Relaxed structures from a DFT study of N on O's site in amorphous InGaZnO4

They can include metastable forms and reference structures, such as a clean host or a free molecule. Learned potentials proposed many of the starting structures, and made any amorphous part.

A periodic cell (24 Ga, 24 In, 1 N, 95 O and 24 Zn atoms, charge +1), relaxed in r2SCAN:
168
Lattice="12.9342 0 0 0 12.9342 0 0 0 12.9342" pbc="T T T"
O 1.069 1.375 0.026
O 0.572 11.335 0.075
O 12.013 3.274 0.244
O 11.602 8.792 0.233
O 1.927 4.395 0.265
In 10.178 4.152 0.694
O 8.118 5.183 0.82
O 8.834 2.537 0.938
Zn 3.765 3.774 0.886
N 10.832 6.268 0.996
O 0.983 7.006 0.973
Zn 7.048 3.535 1.119
O 2.829 9.645 1.099
O 11.025 0.262 1.484
Zn 2.184 1.319 1.601
Zn 12.149 1.925 1.637
O 9.843 7.272 1.603
O 4.651 7.54 1.581
Ga 1.622 10.969 1.579
In 4.874 9.85 1.656
Zn 8.185 10.971 1.821
O 2.789 12.402 1.816
Ga 10.891 8.879 1.888
O 6.986 9.408 1.919
In 2.558 7.734 1.998
Zn 12.49 6.336 2.079
O 7.891 12.788 2.132
Ga 8.575 6.105 2.316
O 5.678 3.95 2.426
O 10.027 10.374 2.445
O 3.058 2.825 2.549
In 9.37 1.285 2.678
O 10.749 2.933 2.727
O 0.471 0.982 2.811
O 0.313 10.824 2.884
In 5.19 5.915 2.954
Zn 12.027 12.329 3.002
O 5.225 0.546 3.079
O 3.05 5.963 3.222
O 11.881 7.984 3.185
O 0.002 4.936 3.295
O 7.134 6.656 3.295
Zn 4.904 2.445 3.353
Ga 3.765 12.415 3.367
In 1.889 4.195 3.614
Zn 7.322 8.635 3.634
O 4.348 10.667 3.632
O 2.284 8.82 3.713
Ga 6.896 12.909 3.733
O 9.529 5.582 3.816
O 10.448 12.871 4.141
O 7.819 1.512 4.201
In 11.266 4.164 4.317
In 0.342 9.245 4.343
O 7.486 11.211 4.409
Ga 1.013 1.079 4.547
In 9.682 10.862 4.513
O 2.776 0.344 4.713
O 8.973 8.75 4.749
In 10.612 7.438 4.851
O 1.01 2.84 4.994
Zn 7.811 5.496 5.01
Ga 3.356 9.651 5.049
Zn 2.36 6.72 5.068
O 5.453 5.877 5.158
O 6.209 8.843 5.222
O 11.479 9.776 5.245
O 5.065 2.721 5.33
O 0.594 7.373 5.396
O 12.844 0.1 5.641
O 2.787 4.777 5.695
Ga 6.227 10.829 5.787
O 5.965 12.835 5.753
O 10.968 2.821 5.925
O 11.125 5.65 5.854
O 3.545 7.982 5.877
Ga 4.601 4.435 5.961
O 1.674 10.128 5.988
In 7.113 1.944 6.107
O 7.957 3.888 6.054
Ga 5.264 7.524 6.126
In 10.799 0.665 6.181
In 4.153 0.884 6.28
O 4.437 10.586 6.332
Zn 7.938 8.508 6.454
O 10.002 11.523 6.537
O 7.964 6.581 6.604
Zn 1.056 11.917 6.609
In 1.482 3.454 6.917
Ga 9.547 3.499 6.911
In 12.631 6.504 7.017
O 10.824 7.991 7.092
Ga 11.115 9.907 7.081
O 8.965 1.661 7.176
O 7.262 10.17 7.292
O 2.781 12.531 7.483
O 3.27 2.434 7.565
O 5.34 4.571 7.662
Ga 1.258 9.344 7.678
Zn 9.607 6.635 7.815
O 12.757 10.659 7.837
O 5.806 1.593 7.917
O 5.581 7.571 7.936
Zn 8.681 11.353 7.934
O 0.649 1.853 7.992
O 0.573 4.917 7.985
Ga 3.752 11.021 8.002
O 9.726 4.736 8.33
O 0.64 7.797 8.317
In 6.874 5.968 8.424
O 11.023 0.522 8.512
Ga 4.793 3.036 8.491
Zn 2.172 0.99 8.736
O 2.648 9.791 8.76
O 10.212 10.27 8.787
O 8.22 7.736 8.89
Zn 6.077 0.101 9.071
Zn 9.186 1.188 9.1
In 6.29 9.213 9.06
O 5.196 11.31 9.078
O 7.978 12.594 9.181
Ga 12.331 1.653 9.294
In 11.724 11.655 9.464
Zn 0.348 4.496 9.826
O 11.724 3.248 9.938
Ga 10.025 4.048 10.061
Zn 0.054 7.549 10.113
In 9.486 8.823 10.146
O 0.146 0.147 10.205
O 8.865 2.667 10.23
O 4.499 3.305 10.239
O 7.075 5.199 10.297
O 3.026 0.769 10.393
O 11.114 7.545 10.437
O 7.649 9.936 10.528
O 4.871 9.239 10.623
O 1.451 3.138 10.757
In 2.825 9.108 10.883
O 0.786 9.119 10.983
Ga 3.126 2.456 11.104
O 0.434 5.931 11.108
Ga 4.868 11.085 11.213
In 7.88 11.915 11.217
O 5.912 12.729 11.166
Zn 5.882 4.15 11.341
O 11.291 10.874 11.344
O 3.053 11.154 11.476
O 9.396 0.326 11.597
O 9.934 5.114 11.569
In 1.629 12.693 11.68
Zn 7.925 6.097 11.816
Zn 8.511 2.017 12.01
O 3.091 7.207 11.978
O 8.993 7.822 11.985
Ga 10.671 6.929 12.122
O 6.4 7.34 12.214
Ga 12.646 9.897 12.203
Zn 5.384 1.214 12.303
O 6.644 2.626 12.35
Ga 0.729 3.147 12.468
Ga 1.642 6.076 12.453
In 7.339 9.111 12.615
Ga 4.768 6.814 12.696
O 3.769 2.054 12.808
O 4.873 4.999 12.831
O 5.722 10.584 12.838
O 8.709 10.817 12.856
In 10.468 12.036 12.878

A periodic cell (24 Ga, 24 In, 1 N, 95 O and 24 Zn atoms, charge +1), relaxed in HSE06:
168
Lattice="12.9342 0 0 0 12.9342 0 0 0 12.9342" pbc="T T T"
O 1.085 1.377 0.015
O 0.609 11.334 0.08
O 1.915 4.404 0.244
O 12.014 3.271 0.251
O 11.605 8.829 0.252
In 10.184 4.161 0.679
O 8.128 5.189 0.818
O 8.848 2.552 0.933
Zn 3.74 3.777 0.866
N 10.823 6.275 0.988
O 1.004 6.993 0.981
Zn 7.053 3.547 1.111
O 2.841 9.643 1.133
O 11.011 0.246 1.482
Zn 2.167 1.315 1.611
Zn 12.124 1.925 1.648
O 9.862 7.246 1.603
O 4.638 7.529 1.593
Ga 1.634 10.97 1.591
In 4.876 9.837 1.663
Zn 8.191 10.969 1.822
O 2.787 12.407 1.839
Ga 10.889 8.873 1.895
O 6.976 9.414 1.926
In 2.558 7.732 2.01
Zn 12.494 6.327 2.074
O 7.9 12.788 2.146
Ga 8.572 6.104 2.319
O 5.685 3.958 2.431
O 3.047 2.837 2.546
O 10.001 10.339 2.478
In 9.366 1.284 2.682
O 10.734 2.922 2.742
O 0.46 0.989 2.82
O 0.32 10.819 2.891
In 5.188 5.91 2.958
Zn 12.029 12.329 3
O 5.232 0.544 3.099
O 3.051 5.956 3.225
O 11.875 7.978 3.192
Zn 4.896 2.453 3.35
O 12.931 4.915 3.294
O 7.127 6.656 3.282
Ga 3.775 12.413 3.375
In 1.886 4.199 3.62
Zn 7.325 8.629 3.642
O 4.337 10.66 3.625
O 2.276 8.809 3.72
Ga 6.904 12.907 3.741
O 9.513 5.571 3.816
O 10.445 12.855 4.149
O 7.829 1.499 4.214
In 11.247 4.174 4.309
In 0.341 9.238 4.342
O 7.489 11.219 4.431
Ga 1.02 1.085 4.549
In 9.682 10.853 4.529
O 2.784 0.349 4.711
O 8.974 8.741 4.769
In 10.623 7.461 4.862
O 1.05 2.837 5.002
Zn 7.823 5.483 5.02
Ga 3.353 9.648 5.046
Zn 2.372 6.722 5.074
O 5.446 5.883 5.156
O 6.219 8.844 5.235
O 5.069 2.727 5.331
O 11.483 9.756 5.252
O 0.605 7.378 5.401
O 12.85 0.118 5.648
O 2.796 4.777 5.697
O 11.138 5.673 5.829
Ga 6.229 10.827 5.798
O 5.958 12.838 5.772
O 10.959 2.82 5.903
O 3.557 7.986 5.871
Ga 4.606 4.438 5.959
O 1.671 10.122 5.988
In 7.118 1.936 6.108
O 7.963 3.865 6.057
Ga 5.269 7.527 6.125
In 10.801 0.662 6.167
In 4.156 0.892 6.266
O 4.436 10.582 6.322
Zn 7.935 8.496 6.47
O 10.018 11.507 6.542
O 7.932 6.561 6.621
Zn 1.052 11.91 6.6
In 1.502 3.454 6.915
Ga 9.549 3.477 6.909
In 12.64 6.501 7.003
O 10.81 7.985 7.094
Ga 11.117 9.895 7.09
O 8.977 1.642 7.163
O 7.26 10.171 7.302
O 2.787 12.531 7.467
O 3.286 2.428 7.55
O 5.334 4.581 7.663
Ga 1.251 9.342 7.675
Zn 9.594 6.608 7.796
O 12.753 10.656 7.838
O 5.827 1.604 7.918
O 5.58 7.596 7.937
Zn 8.693 11.336 7.94
O 0.669 1.873 8.001
O 0.588 4.921 7.96
Ga 3.745 11.02 7.986
O 9.76 4.715 8.317
O 0.605 7.809 8.307
In 6.841 5.993 8.44
O 11.037 0.52 8.514
Ga 4.803 3.036 8.479
Zn 2.184 0.981 8.725
O 2.642 9.793 8.75
O 10.224 10.263 8.808
O 8.221 7.729 8.874
Zn 6.084 0.088 9.053
Zn 9.191 1.18 9.094
In 6.27 9.242 9.056
O 5.188 11.31 9.056
O 7.983 12.585 9.18
Ga 12.346 1.65 9.288
In 11.731 11.657 9.46
Zn 0.376 4.497 9.808
O 11.746 3.245 9.934
Ga 10.052 4.04 10.052
Zn 0.043 7.568 10.117
In 9.466 8.801 10.131
O 0.161 0.139 10.187
O 8.893 2.666 10.223
O 4.49 3.293 10.221
O 7.044 5.224 10.301
O 3.013 0.767 10.396
O 11.104 7.564 10.456
O 7.644 9.927 10.523
O 4.858 9.256 10.608
O 1.452 3.139 10.761
In 2.818 9.121 10.872
O 0.788 9.124 11
Ga 3.12 2.451 11.096
O 0.462 5.942 11.079
Ga 4.859 11.082 11.229
In 7.87 11.902 11.204
O 5.911 12.71 11.169
Zn 5.851 4.151 11.334
O 11.328 10.934 11.361
O 3.049 11.156 11.472
O 9.353 0.322 11.603
O 9.948 5.106 11.558
In 1.623 12.694 11.675
Zn 7.893 6.111 11.825
Zn 8.506 2.033 12.004
O 3.092 7.224 11.972
O 8.977 7.823 11.98
Ga 10.642 6.913 12.111
O 6.384 7.365 12.238
Ga 12.652 9.917 12.216
Zn 5.395 1.218 12.294
O 6.644 2.637 12.345
Ga 1.645 6.088 12.44
Ga 0.725 3.146 12.466
In 7.333 9.121 12.618
Ga 4.756 6.822 12.704
O 3.779 2.063 12.788
O 4.861 5.012 12.83
O 5.71 10.567 12.845
O 8.701 10.821 12.849
In 10.443 12.057 12.864

A periodic cell (24 Ga, 24 In, 96 O and 24 Zn atoms), relaxed in r2SCAN:
168
Lattice="12.9342 0 0 0 12.9342 0 0 0 12.9342" pbc="T T T"
O 1.123 1.329 0.002
O 8.684 10.782 0.018
In 10.429 12.009 0.026
O 0.511 11.268 0.088
O 12.025 3.176 0.211
O 1.925 4.37 0.282
O 11.503 8.671 0.275
In 10.209 4.101 0.622
O 8.217 5.22 0.795
O 8.825 2.542 0.946
Zn 3.804 3.774 0.888
O 10.859 6.09 0.967
O 0.953 7.001 0.959
Zn 7.09 3.616 1.113
O 2.782 9.637 1.115
O 11.001 0.314 1.497
Zn 2.187 1.311 1.602
O 4.654 7.545 1.579
In 4.801 9.924 1.638
Ga 1.59 10.975 1.585
Zn 12.144 1.936 1.684
O 2.792 12.388 1.795
O 8.97 8.118 1.858
Ga 10.625 8.913 1.886
Zn 8.164 11.026 1.925
In 2.559 7.704 1.974
O 6.817 9.596 2.047
Ga 8.796 6.323 2.149
Zn 12.438 6.39 2.08
O 7.852 12.852 2.156
O 5.616 3.946 2.34
O 10.169 10.626 2.434
O 3.042 2.812 2.551
In 9.348 1.323 2.705
O 10.74 2.965 2.732
O 0.467 0.965 2.799
In 5.23 5.928 2.945
O 0.348 10.871 2.942
Zn 11.94 12.279 2.976
O 5.187 0.547 3.087
O 11.739 8.019 3.113
O 3.061 5.945 3.197
Zn 4.899 2.455 3.338
O 12.929 4.969 3.274
O 7.211 6.519 3.264
Ga 3.717 12.431 3.383
Zn 7.443 8.528 3.527
In 1.875 4.201 3.588
O 9.69 5.742 3.696
O 2.243 8.738 3.724
O 4.24 10.678 3.662
Ga 6.862 0.009 3.773
O 7.776 1.562 4.212
O 10.427 12.929 4.181
In 11.273 4.204 4.309
In 0.293 9.226 4.294
O 7.51 11.266 4.438
Ga 0.97 1.081 4.54
In 9.682 10.902 4.543
O 2.739 0.366 4.722
O 8.996 8.812 4.789
Zn 7.893 5.529 4.892
In 10.605 7.45 4.854
O 0.973 2.851 4.971
Zn 2.332 6.75 5.013
O 5.409 5.903 5.141
Ga 3.309 9.646 5.053
O 6.229 8.829 5.152
O 5.064 2.743 5.319
O 0.513 7.327 5.319
O 11.493 9.821 5.255
O 12.836 0.12 5.679
O 2.759 4.779 5.684
O 5.935 12.821 5.73
Ga 6.22 10.79 5.758
O 10.993 2.833 5.921
Ga 4.577 4.459 5.94
O 11.063 5.635 5.908
O 3.514 7.98 5.89
O 8.028 3.934 5.964
O 1.639 10.113 5.984
In 7.113 2.017 6.113
Ga 5.252 7.552 6.089
In 10.795 0.683 6.21
In 4.152 0.881 6.263
Zn 7.91 8.507 6.417
O 4.441 10.536 6.35
O 8 6.58 6.546
O 9.998 11.534 6.574
Zn 1.052 11.912 6.605
In 1.466 3.437 6.896
Ga 9.581 3.542 6.891
In 12.629 6.497 7.005
O 10.862 7.999 7.092
Ga 11.114 9.918 7.09
O 8.957 1.716 7.192
O 7.24 10.15 7.296
O 3.267 2.424 7.548
O 2.795 12.514 7.471
O 5.36 4.548 7.632
Ga 1.236 9.363 7.692
Zn 9.622 6.634 7.766
O 5.821 1.585 7.909
O 5.613 7.559 7.896
O 12.744 10.669 7.866
O 0.654 1.842 8.01
O 0.568 4.905 7.969
Ga 3.767 11.006 8.012
Zn 8.66 11.315 7.959
O 9.698 4.74 8.343
O 0.658 7.787 8.302
In 6.906 5.951 8.37
O 11.006 0.511 8.532
Ga 4.794 3.026 8.471
Zn 2.187 0.977 8.722
O 2.613 9.823 8.781
O 10.204 10.237 8.806
O 8.241 7.696 8.884
Zn 6.088 0.098 9.094
Zn 9.159 1.179 9.101
In 6.314 9.164 9.089
O 5.195 11.31 9.106
O 7.982 12.568 9.213
Ga 12.327 1.626 9.304
In 11.675 11.63 9.514
Zn 0.374 4.465 9.815
O 11.736 3.241 9.916
Ga 10.039 4.042 10.064
Zn 0.053 7.524 10.097
O 0.106 0.116 10.235
O 4.505 3.259 10.222
In 9.479 8.775 10.177
O 8.901 2.645 10.263
O 7.058 5.205 10.267
O 3.008 0.724 10.389
O 11.144 7.561 10.53
O 4.824 9.196 10.573
O 7.666 9.88 10.559
O 1.472 3.113 10.756
In 2.789 9.094 10.896
O 0.746 9.097 11.015
Ga 3.14 2.405 11.106
O 0.498 5.912 11.067
Ga 4.872 11.04 11.2
O 5.909 12.722 11.183
Zn 5.87 4.154 11.316
In 7.846 11.832 11.267
O 11.229 10.833 11.402
O 3.053 11.122 11.509
O 9.97 5.112 11.56
O 9.337 0.266 11.66
In 1.61 12.633 11.678
Zn 7.931 6.074 11.789
Zn 8.493 1.979 12.03
O 3.079 7.219 12.018
O 9.002 7.765 12.008
Ga 10.688 6.953 12.237
Ga 12.562 9.808 12.245
Zn 5.426 1.221 12.32
O 6.428 7.352 12.252
O 6.655 2.662 12.353
Ga 0.754 3.102 12.469
Ga 1.644 6.049 12.461
Ga 4.781 6.836 12.693
O 3.801 2.055 12.807
O 4.849 5.017 12.772
O 5.73 10.524 12.795
In 7.444 9.02 12.879

A periodic cell (24 Ga, 24 In, 1 N, 95 O and 24 Zn atoms, net moment 1 μB), relaxed in r2SCAN:
168
Lattice="12.9342 0 0 0 12.9342 0 0 0 12.9342" pbc="T T T"
O 1.118 1.385 0.048
O 0.485 11.306 0.12
O 12.027 3.192 0.187
O 1.982 4.373 0.246
O 11.574 8.658 0.226
In 7.779 8.7 0.264
In 10.209 11.811 0.312
O 5.369 11.254 0.422
In 10.186 4.073 0.651
O 8.21 5.241 0.835
Zn 3.816 3.759 0.902
N 11.096 5.977 0.852
O 1.01 6.952 0.939
O 8.806 2.534 0.976
Zn 7.088 3.612 1.129
O 2.708 9.564 1.1
Zn 7.112 11.415 1.269
O 10.997 0.336 1.497
Zn 2.189 1.31 1.641
Zn 12.161 1.914 1.633
O 4.624 7.515 1.602
Ga 1.591 10.972 1.576
O 9.127 8.021 1.83
In 4.675 9.812 1.767
O 2.773 12.388 1.82
Ga 10.791 8.879 1.862
In 2.531 7.643 2.034
O 6.735 9.516 1.989
Zn 12.513 6.319 2.09
O 7.93 12.775 2.187
Ga 8.712 6.272 2.255
O 10.422 10.631 2.275
O 5.664 3.946 2.404
O 3.08 2.81 2.564
In 9.391 1.322 2.707
O 10.767 2.977 2.725
O 0.473 0.979 2.809
Zn 11.973 12.249 2.926
In 5.218 5.912 2.989
O 0.43 10.877 2.994
O 5.228 0.52 3.107
O 11.825 7.97 3.12
O 3.078 5.918 3.256
O 7.174 6.596 3.299
Zn 4.932 2.431 3.352
O 0.056 4.972 3.367
Ga 3.733 12.423 3.379
Zn 7.362 8.643 3.587
In 1.919 4.164 3.657
O 9.681 5.739 3.735
O 4.216 10.663 3.695
O 2.298 8.701 3.772
Ga 6.906 12.906 3.787
O 10.425 12.894 4.143
O 7.805 1.53 4.198
In 11.285 4.204 4.315
In 0.338 9.23 4.322
In 9.647 10.9 4.378
Ga 0.981 1.052 4.547
O 7.467 11.228 4.453
O 2.767 0.371 4.718
O 8.99 8.827 4.72
In 10.63 7.478 4.843
Zn 7.831 5.531 4.93
O 1.029 2.811 5.015
Zn 2.354 6.738 5.089
Ga 3.325 9.627 5.106
O 5.421 5.919 5.191
O 6.191 8.838 5.192
O 11.486 9.821 5.18
O 5.066 2.751 5.335
O 0.534 7.328 5.34
O 12.828 0.093 5.664
O 2.776 4.779 5.734
Ga 6.22 10.813 5.813
O 5.949 12.852 5.78
O 10.999 2.793 5.877
O 8.02 3.902 5.925
O 11.044 5.642 5.936
Ga 4.596 4.465 5.982
O 3.525 7.971 5.985
O 1.66 10.106 6.028
In 7.098 1.986 6.097
In 10.786 0.628 6.17
Ga 5.271 7.562 6.179
In 4.141 0.9 6.277
O 4.429 10.567 6.346
Zn 7.943 8.521 6.41
O 7.955 6.605 6.528
O 9.984 11.493 6.491
Zn 1.017 11.906 6.638
Ga 9.576 3.48 6.837
In 1.476 3.435 6.934
In 12.634 6.518 7.019
O 10.872 8.018 7.03
Ga 11.131 9.945 7.026
O 8.96 1.663 7.125
O 7.258 10.128 7.287
O 2.756 12.543 7.474
O 3.287 2.437 7.585
O 5.372 4.59 7.67
Zn 9.681 6.512 7.659
Ga 1.268 9.374 7.749
O 5.848 1.625 7.939
O 12.76 10.67 7.874
Zn 8.692 11.273 7.918
O 0.659 1.825 8.009
O 0.546 4.905 7.975
O 5.646 7.652 8.005
Ga 3.73 11.05 7.992
O 9.676 4.621 8.306
O 0.705 7.781 8.308
In 6.934 5.998 8.428
O 11.002 0.475 8.511
Ga 4.818 3.054 8.503
Zn 2.191 0.993 8.757
O 2.681 9.809 8.831
O 10.246 10.221 8.768
O 8.447 7.433 8.899
Zn 9.164 1.185 9.023
O 5.224 11.326 8.958
Zn 6.101 0.091 9.057
In 6.154 9.359 9.135
O 8.007 12.575 9.13
Ga 12.312 1.603 9.281
In 11.646 11.606 9.567
Zn 0.355 4.461 9.821
O 11.737 3.215 9.905
Ga 10.017 3.964 10.036
Zn 0.154 7.559 10.119
In 9.53 8.693 10.089
O 0.087 0.105 10.227
O 4.493 3.277 10.249
O 8.921 2.537 10.295
O 7.007 5.172 10.294
O 7.771 9.852 10.308
O 2.995 0.725 10.423
O 11.226 7.516 10.453
O 1.47 3.106 10.752
O 4.919 9.474 10.917
O 0.766 9.187 11
In 2.827 9.196 11.001
Ga 3.14 2.408 11.129
O 0.553 5.918 11.059
In 7.938 11.738 11.089
O 5.962 12.691 11.157
Zn 5.854 4.128 11.368
O 9.912 5.044 11.509
O 11.128 10.857 11.474
O 2.98 11.216 11.608
Ga 4.805 11.245 11.579
Zn 7.998 6.023 11.716
In 1.53 12.7 11.72
O 9.246 0.148 11.869
O 9.113 7.682 11.946
O 3.161 7.235 11.957
Zn 8.488 1.899 12.069
Ga 10.805 6.869 12.133
Ga 12.542 9.879 12.226
Zn 5.448 1.183 12.342
O 6.502 7.37 12.302
O 6.658 2.638 12.383
Ga 1.729 6.055 12.427
Ga 0.758 3.143 12.465
Ga 4.839 6.848 12.715
O 3.827 2.042 12.816
O 4.884 5.028 12.837
O 8.414 10.673 12.91

A periodic cell (24 Ga, 24 In, 1 N, 95 O and 24 Zn atoms, net moment 1 μB), relaxed in HSE06:
168
Lattice="12.9342 0 0 0 12.9342 0 0 0 12.9342" pbc="T T T"
O 1.139 1.385 0.036
O 0.508 11.296 0.121
O 12.028 3.182 0.195
O 1.968 4.382 0.233
O 11.57 8.675 0.236
In 7.785 8.685 0.285
In 10.193 11.805 0.304
O 5.368 11.238 0.446
In 10.191 4.08 0.623
O 8.229 5.244 0.843
N 11.112 5.973 0.838
Zn 3.79 3.759 0.885
O 8.823 2.546 0.968
O 1.034 6.943 0.953
Zn 7.096 3.622 1.119
O 2.725 9.563 1.133
Zn 7.128 11.394 1.278
O 10.974 0.32 1.496
Zn 12.125 1.913 1.648
O 4.621 7.504 1.619
Ga 1.598 10.966 1.584
Zn 2.162 1.305 1.657
O 9.133 8.002 1.825
In 4.683 9.803 1.784
O 2.759 12.391 1.843
Ga 10.786 8.88 1.873
In 2.539 7.644 2.046
O 6.736 9.502 1.996
Zn 12.528 6.314 2.1
O 7.903 12.793 2.183
Ga 8.703 6.265 2.271
O 10.397 10.625 2.278
O 5.668 3.953 2.405
O 3.062 2.822 2.563
In 9.378 1.318 2.701
O 10.745 2.967 2.742
O 0.453 0.984 2.819
Zn 11.961 12.239 2.921
In 5.213 5.902 2.997
O 0.417 10.858 2.984
O 5.22 0.524 3.133
O 11.813 7.966 3.128
Zn 4.916 2.442 3.349
O 3.077 5.913 3.261
O 7.165 6.583 3.306
O 0.047 4.947 3.374
Ga 3.733 12.419 3.385
Zn 7.359 8.627 3.594
In 1.916 4.168 3.668
O 9.674 5.741 3.746
O 4.204 10.657 3.689
O 2.287 8.696 3.777
Ga 6.903 12.914 3.79
O 10.412 12.881 4.147
O 7.809 1.525 4.207
In 11.268 4.204 4.311
In 0.333 9.224 4.321
In 9.646 10.898 4.391
O 7.467 11.244 4.464
Ga 0.979 1.059 4.55
O 2.764 0.374 4.716
O 8.998 8.828 4.712
In 10.63 7.481 4.845
Zn 7.836 5.524 4.947
O 1.061 2.808 5.027
Zn 2.364 6.74 5.095
Ga 3.318 9.624 5.103
O 5.408 5.925 5.192
O 6.198 8.838 5.199
O 11.494 9.826 5.182
O 5.068 2.759 5.337
O 0.54 7.329 5.337
O 12.825 0.11 5.67
O 2.78 4.777 5.736
Ga 6.222 10.821 5.819
O 5.938 12.86 5.795
O 10.989 2.787 5.859
O 8.023 3.887 5.936
O 11.056 5.654 5.923
Ga 4.596 4.469 5.986
O 3.535 7.976 5.981
O 1.657 10.102 6.029
In 7.1 1.982 6.096
In 10.782 0.622 6.157
Ga 5.275 7.567 6.18
In 4.138 0.911 6.256
O 4.429 10.563 6.329
Zn 7.943 8.523 6.396
O 7.932 6.606 6.543
O 9.992 11.485 6.498
Zn 1.006 11.9 6.629
Ga 9.577 3.454 6.838
In 1.49 3.435 6.936
In 12.643 6.517 7.003
O 10.859 8.018 7.014
Ga 11.134 9.94 7.026
O 8.967 1.642 7.113
O 7.263 10.131 7.28
O 2.756 12.546 7.452
O 3.303 2.432 7.569
Zn 9.678 6.479 7.638
O 5.36 4.604 7.674
Ga 1.263 9.378 7.748
O 5.876 1.644 7.939
O 12.758 10.671 7.874
Zn 8.701 11.258 7.935
O 0.674 1.847 8.026
O 0.562 4.913 7.953
O 5.656 7.681 8.007
Ga 3.721 11.054 7.965
O 9.718 4.589 8.296
O 0.673 7.796 8.295
In 6.911 6.024 8.445
O 11.016 0.475 8.516
Ga 4.829 3.056 8.491
Zn 2.203 0.986 8.742
O 2.679 9.816 8.82
O 10.263 10.214 8.779
O 8.481 7.369 8.92
O 5.223 11.336 8.906
Zn 6.112 0.088 9.04
Zn 9.171 1.176 9.016
In 6.134 9.398 9.122
O 8.014 12.57 9.141
Ga 12.324 1.601 9.285
In 11.647 11.609 9.565
Zn 0.384 4.462 9.806
O 11.761 3.215 9.912
Ga 10.044 3.958 10.035
Zn 0.153 7.571 10.119
In 9.52 8.675 10.069
O 0.089 0.095 10.224
O 4.488 3.254 10.233
O 8.96 2.528 10.296
O 6.973 5.192 10.295
O 7.781 9.86 10.253
O 2.975 0.72 10.423
O 11.231 7.557 10.484
O 1.474 3.11 10.761
O 4.913 9.505 10.896
O 0.59 5.931 11.034
O 0.78 9.185 11.016
In 2.832 9.209 10.99
Ga 3.133 2.399 11.122
In 7.918 11.72 11.086
O 5.953 12.67 11.163
Zn 5.825 4.13 11.361
O 9.913 5.047 11.5
O 11.156 10.894 11.488
O 2.974 11.217 11.619
Ga 4.793 11.246 11.619
Zn 8.003 6.032 11.695
In 1.522 12.697 11.718
O 9.199 0.123 11.891
O 9.104 7.696 11.94
O 3.169 7.256 11.961
Zn 8.495 1.901 12.065
Ga 10.796 6.907 12.148
Ga 12.548 9.884 12.228
Zn 5.464 1.2 12.323
O 6.497 7.384 12.325
O 6.668 2.651 12.373
Ga 1.737 6.067 12.42
Ga 0.755 3.139 12.467
Ga 4.838 6.851 12.726
O 3.84 2.052 12.796
O 4.869 5.037 12.836
O 8.405 10.651 12.898
